Relaxed point defects in AgTe3I (Pmna)

Each is one defect in a periodic cell, named by the atoms that it adds and removes. Nearby atoms may have rearranged, and its site needn't be the most stable one. Unless it was free, the lattice is the bulk crystal's, which may come from another functional.

One interstitial H atom (Ag12HI12Te36, charge +1), loosely relaxed in r2SCAN+rVV10:
61
Lattice="0 -4.7253 -8.851 0 -9.4505 8.851 -16.3133 0 0" pbc="T T T"
Te -14.278 -6.388 -5.57
Te -2.072 -6.386 -5.641
I -5.38 -4.723 -4.428
I -11.102 -9.553 -4.285
I -10.926 -4.754 -4.345
Te -2.065 -7.769 -3.206
Te -14.321 -3.023 -3.176
Te -2.102 -3.046 -3.204
Te -14.275 -7.77 -3.132
Te -8.101 -11.146 -2.536
Te -8.163 -6.49 -2.491
Te -8.162 -1.759 -2.471
Ag -12.189 -1.471 -2.359
Ag -4.067 -10.799 -2.227
Ag -4.087 -6.115 -2.231
Ag -4.113 -1.378 -2.216
Ag -12.316 -11.176 -2.13
Ag -12.267 -6.11 -2.147
Te -0.023 -11.207 -1.939
Te -0.037 -6.46 -1.881
Te -0.075 -1.722 -1.899
Te -10.084 -12.518 -1.22
Te -6.061 -12.468 -1.235
Te -10.235 -7.768 -1.204
Te -6.082 -7.776 -1.226
Te -6.089 -3.061 -1.22
Te -10.234 -3.041 -1.178
H -12.954 -12.634 -0.958
I -13.388 -14.032 -0.018
I -13.484 -9.503 -0.025
I -2.789 -9.452 -0.004
I -13.502 -4.658 0.049
I -2.821 -4.719 -0.016
Te -10.171 -11.115 1.234
Te -6.061 -11.105 1.231
Te -6.075 -6.397 1.227
Te -6.07 -1.694 1.246
Te -10.218 -6.404 1.254
Te -10.202 -1.692 1.306
Te -0.046 -12.441 1.911
Te -0.048 -7.699 1.862
Te -16.304 -2.934 1.92
Ag -4.09 -12.808 2.215
Ag -12.239 -8.068 2.204
Ag -4.074 -8.064 2.208
Ag -4.055 -3.351 2.226
Ag -12.223 -3.289 2.329
Ag -12.113 -12.633 2.481
Te -8.111 -12.409 2.525
Te -8.137 -7.695 2.509
Te -8.123 -3.006 2.53
Te -14.266 -6.366 3.07
Te -14.307 -11.133 3.202
Te -2.09 -11.127 3.203
Te -2.066 -6.386 3.19
I -10.943 -9.44 4.402
I -5.362 -9.437 4.422
I -5.38 -4.721 4.421
Te -14.382 -7.792 5.48
Te -2.1 -7.767 5.628
I -2.826 -9.45 8.841

One interstitial H atom (Ag12HI12Te36, charge -1), loosely relaxed in r2SCAN+rVV10:
61
Lattice="0 -4.7253 -8.851 0 -9.4505 8.851 -16.3133 0 0" pbc="T T T"
Ag -12.539 -3.756 -6.433
Ag -3.778 -3.747 -6.431
Te -14.265 -6.411 -5.727
Te -2.058 -6.413 -5.73
I -10.851 -4.756 -4.354
I -5.464 -4.757 -4.356
Te -14.251 -7.78 -3.264
Te -2.068 -7.779 -3.264
Te -14.276 -3.121 -3.176
Te -2.036 -3.117 -3.18
Te -8.159 -6.585 -2.473
Te -8.157 -1.684 -2.514
Ag -12.314 -10.862 -2.405
Ag -4.005 -10.881 -2.406
Ag -12.21 -6.165 -2.274
Ag -4.105 -6.16 -2.268
Ag -12.259 -1.467 -2.204
Ag -4.055 -1.473 -2.2
Te -0.001 -11.245 -2.09
Te -0.002 -6.454 -2.018
Te -8.159 -11.048 -1.944
Te 0.001 -1.856 -1.806
Te -10.256 -7.848 -1.195
Te -6.06 -7.844 -1.196
Te -10.191 -3.027 -1.202
Te -6.125 -3.03 -1.201
Te -10.434 -12.367 -1.034
Te -5.888 -12.371 -1.03
I -13.828 -9.458 -0.315
I -2.487 -9.464 -0.315
I -13.647 -0.053 -0.093
I -2.67 -0.052 -0.089
I -13.474 -4.808 -0.019
I -2.835 -4.81 -0.016
H -8.162 -11.054 0.686
Te -10.267 -6.468 1.267
Te -6.047 -6.464 1.266
Te -10.199 -1.651 1.254
Te -6.115 -1.654 1.256
Te -10.927 -11.151 1.431
Te -5.392 -11.146 1.43
Te 0.001 -7.929 1.738
Te 0.001 -12.455 1.872
Te -0.003 -3.052 1.89
Ag -12.132 -8.457 2.03
Ag -4.169 -8.44 2.012
Ag -12.245 -3.328 2.141
Ag -4.078 -3.34 2.146
Te -8.158 -11.668 2.231
Te -8.155 -7.751 2.496
Te -8.159 -3 2.526
Te -14.197 -6.696 3.032
Te -2.111 -6.692 3.036
Te -14.315 -11.177 3.261
Te -1.999 -11.174 3.257
I -10.988 -4.752 4.326
I -5.33 -4.755 4.334
I -10.915 -9.404 4.626
I -5.388 -9.411 4.615
Te -14.261 -7.921 5.547
Te -2.051 -7.924 5.547
